Relaxed surfaces of Cd2Si2AsP3 (C2)

Miller indices refer to the conventional cell with roughly a = 12.1 Å, b = 5.8 Å, c = 5.8 Å, beta = 118.1°. A slab's termination, or an adsorbate's site, needn't be the most stable one. Unless it was free, the lattice is the bulk crystal's, which may come from another functional.

A (11-1) slab (3 As, 6 Cd, 9 P and 6 Si atoms), relaxed in r2SCAN with the first 8 atoms held:
24
Lattice="6.652 0 0 -1.7271 6.471 0 0 0 24.8902" pbc="T T F"
As 4.2 5.438 11.256
Si 4.108 3.094 11.421
Cd -0.003 6.401 11.422
P 1.946 2.472 11.599
P 5.278 2.456 13.251
Si 0.775 3.135 13.412
Cd 3.223 6.382 13.516
P 0.851 5.387 13.634
As 1.617 2.306 6.807
P 4.325 5.921 7.43
Cd 3.832 3.379 7.698
Si 1.421 0.325 7.842
P 1.083 5.674 9.165
Cd 0.819 3.071 9.314
Si 3.229 6.417 9.322
P 5.057 2.188 9.598
As 1.755 2.163 15.297
Si -0.072 6.296 15.506
Cd 4.222 3.035 15.571
P 4.418 5.612 15.712
Si 4.767 0.271 17.037
Cd 0.452 3.311 17.262
P 1.007 5.853 17.425
P 4.946 2.185 17.975

A (30-1) slab (6 As, 12 Cd, 18 P and 12 Si atoms), relaxed in r2SCAN:
48
Lattice="5.7304 0 0 0 15.7378 0 0 0 24.4545" pbc="T T F"
P 1.334 10.577 6.933
As 1.099 14.227 7.076
P 1.811 6.395 7.164
P 1.451 2.106 7.513
Cd 0.338 4.445 7.704
Cd 0.311 8.353 7.715
Si 0.302 12.185 7.862
Si 0.184 0.397 8.036
Cd 2.749 10.127 9.104
P 4.105 0.46 9.227
Si 2.649 6.268 9.191
Cd 2.748 14.039 9.225
Si 2.75 2.295 9.338
As 3.968 4.28 9.26
P 4.149 7.982 9.447
P 4.413 12.111 9.385
P 1.32 6.264 11.062
Si 5.564 7.967 11.233
As 1.078 9.983 11.213
Cd 5.691 0.171 11.302
P 1.571 2.158 11.265
Cd 5.625 4.116 11.315
Si 5.558 11.98 11.329
P 1.293 13.707 11.36
Cd 2.76 5.887 13.14
P 4.159 12.035 13.094
Si 2.693 13.761 13.126
As 3.944 0.02 13.241
Si 2.698 2.037 13.222
P 4.437 7.846 13.19
Cd 2.826 9.833 13.153
P 4.185 3.739 13.393
P 1.284 2.021 15.008
Si 5.615 7.709 15.117
P 1.548 13.631 15.069
As 1.103 5.724 15.194
P 1.24 9.543 15.227
Cd 5.613 11.702 15.23
Si 5.514 3.736 15.264
Cd 5.614 15.614 15.35
Si 3.049 9.606 16.418
Si 3.167 13.556 16.592
Cd 3.176 1.651 16.739
Cd 3.203 5.559 16.751
P 4.316 7.897 16.942
P 4.676 3.608 17.29
As 3.964 11.515 17.378
P 4.199 15.164 17.521

A (11-1) slab (3 As, 6 Cd, 9 P and 6 Si atoms), relaxed in r2SCAN with the first 8 atoms held:
24
Lattice="6.652 0 0 -1.7271 6.471 0 0 0 24.9259" pbc="T T F"
P 1.083 5.731 11.256
Si 3.232 6.41 11.417
Cd 0.755 3.186 11.521
P 5.035 2.191 11.64
As 4.2 5.438 13.327
Si 4.108 3.094 13.492
Cd -0.003 6.401 13.493
P 1.946 2.472 13.67
P 5.148 2.592 6.922
P 0.628 5.505 7.472
Cd 4.686 0.217 7.714
Si 0.293 3.31 7.825
As 1.798 2.255 9.234
Cd 4.277 3.206 9.343
Si -0.092 6.371 9.409
P 4.398 5.748 9.614
P 5.292 2.438 15.288
Si 0.783 3.134 15.511
P 0.911 5.404 15.723
Cd 3.323 6.374 15.702
Si -0.539 6.398 17.076
Cd 3.89 3.355 17.208
As 1.488 2.217 17.567
P 4.342 5.702 18.037

A (101) slab (6 As, 12 Cd, 18 P and 12 Si atoms), relaxed in r2SCAN:
48
Lattice="5.7304 0 0 0 15.5824 0 0 0 24.5447" pbc="T T F"
P 1.383 9.967 6.924
As 0.941 14.216 7.059
P 1.689 6.369 7.165
P 1.305 2.817 7.513
Cd 2.477 12.189 7.663
Cd 2.547 0.536 7.78
Si 2.437 8.362 7.825
Si 2.548 4.541 8.051
Cd 0.085 6.485 9.231
Cd 0.142 10.517 9.185
Si 0.076 14.335 9.207
P 4.571 0.673 9.312
Si 5.719 2.593 9.323
P 4.353 4.418 9.263
As 4.139 8.491 9.39
P 4.341 12.583 9.427
P 1.446 14.278 11.056
P 1.746 10.599 11.239
Si 2.907 12.555 11.201
Cd 2.991 0.761 11.337
As 1.233 2.757 11.322
Cd 2.906 4.79 11.428
P 1.462 6.915 11.407
Si 2.902 8.661 11.386
P 4.327 8.58 13.137
Cd 0.041 10.705 13.117
Si 0.037 6.834 13.158
As 4.098 12.738 13.223
Cd 0.126 14.734 13.208
Si 0.042 2.94 13.343
P 4.611 4.895 13.306
P 4.311 1.217 13.489
P 1.476 2.912 15.118
As 1.274 7.004 15.154
Si 2.854 12.902 15.222
P 1.705 14.822 15.233
Si 2.942 1.16 15.337
Cd 2.951 9.009 15.314
P 1.488 11.077 15.281
Cd 3.007 4.978 15.359
Si 5.413 10.954 16.494
Si 5.302 7.133 16.72
Cd 5.412 14.958 16.765
Cd 5.342 3.306 16.882
P 4.171 12.678 17.032
P 4.554 9.125 17.379
As 3.806 1.279 17.485
P 4.248 5.528 17.621

A (210) slab (6 As, 12 Cd, 18 P and 12 Si atoms), relaxed in r2SCAN with the first 16 atoms held:
48
Lattice="5.7698 0 0 0.1054 15.602 0 0 0 24.4289" pbc="T T F"
As 0.105 8.44 11.078
P 5.577 4.382 11.228
Cd 1.578 6.258 11.236
Si 1.591 10.256 11.232
P 0.404 12.179 11.223
Si 1.558 14.126 11.2
Cd 1.465 2.413 11.297
P 0.053 0.283 11.407
As 3.043 14.136 13.022
Si 4.39 4.221 13.144
Si 4.423 0.35 13.177
P 3.236 2.273 13.167
Cd 4.403 8.11 13.241
P 2.744 10.079 13.172
Cd 4.516 11.954 13.18
P 2.99 5.98 13.351
As 5.771 12.767 6.82
P 0.233 0.777 7.154
P 5.354 8.539 7.155
P 5.689 4.401 7.448
Cd 1.083 10.508 7.702
Cd 1.157 6.674 7.764
Si 1.151 14.418 7.79
Si 1.107 2.636 7.967
As 3.029 2.71 9.148
Cd 4.423 0.5 9.247
Si 4.45 8.435 9.156
Cd 4.508 12.263 9.188
Si 4.424 4.625 9.287
P 3.218 6.505 9.257
P 2.763 14.249 9.31
P 2.993 10.194 9.424
As 0.102 4.238 15.02
P 5.607 0.201 15.083
P 0.39 7.96 15.132
Si 1.56 9.866 15.098
Cd 1.646 2.103 15.231
Si 1.651 6.05 15.221
Cd 1.59 13.854 15.237
P 0.23 11.712 15.274
Si 4.167 11.849 16.429
Si 3.975 0.083 16.583
Cd 4.149 7.755 16.668
Cd 3.89 3.891 16.774
As 2.855 10.072 17.067
P 2.508 5.944 17.244
P 3.3 13.707 17.234
P 2.888 1.649 17.512

A (001) slab (6 As, 12 Cd, 18 P and 12 Si atoms), relaxed in r2SCAN:
48
Lattice="5.7304 0 0 0 12.0065 0 0 0 29.6421" pbc="T T F"
As 4.871 11.279 7.521
Cd 5.442 1.791 8.259
Cd 1.999 7.336 8.355
P 4.272 4.044 8.481
P 1.024 10.089 8.627
Si 0.072 5.67 9.131
Si 3.009 11.477 9.166
P 1.89 1.428 9.563
P 4.379 7.416 9.662
Si 2.944 3.347 10.228
Si 5.494 9.274 10.387
P 1.386 4.878 10.832
P 4.145 10.929 11.009
Cd 0.15 0.844 11.494
Cd 2.898 6.776 11.667
As 4.091 2.706 12.216
As 1.134 8.686 12.227
Cd 0.006 4.594 12.964
Cd 2.766 10.582 13.102
P 1.347 0.568 13.779
P 4.258 6.526 13.814
Si 2.828 2.225 14.177
Si 5.668 8.239 14.205
P 1.698 4.082 14.793
P 4.563 10.088 14.849
Si 2.803 5.931 15.437
Si 5.694 11.945 15.465
P 1.393 7.643 15.828
P 4.212 1.595 15.863
Cd 5.631 3.588 16.54
Cd 2.871 9.575 16.678
As 3.999 5.483 17.415
As 1.226 11.464 17.426
Cd 0.033 7.393 17.975
Cd 3.015 1.319 18.148
P 1.28 3.24 18.633
P 4.251 9.292 18.81
Si 2.628 4.896 19.255
Si 0.079 10.822 19.414
P 1.514 6.753 19.98
P 4.755 0.735 20.079
Si 0.144 2.693 20.476
Si 2.937 8.5 20.511
P 3.889 4.081 21.015
P 1.407 10.126 21.161
Cd 4.864 6.834 21.287
Cd 2.577 0.372 21.383
As 2.006 2.891 22.121
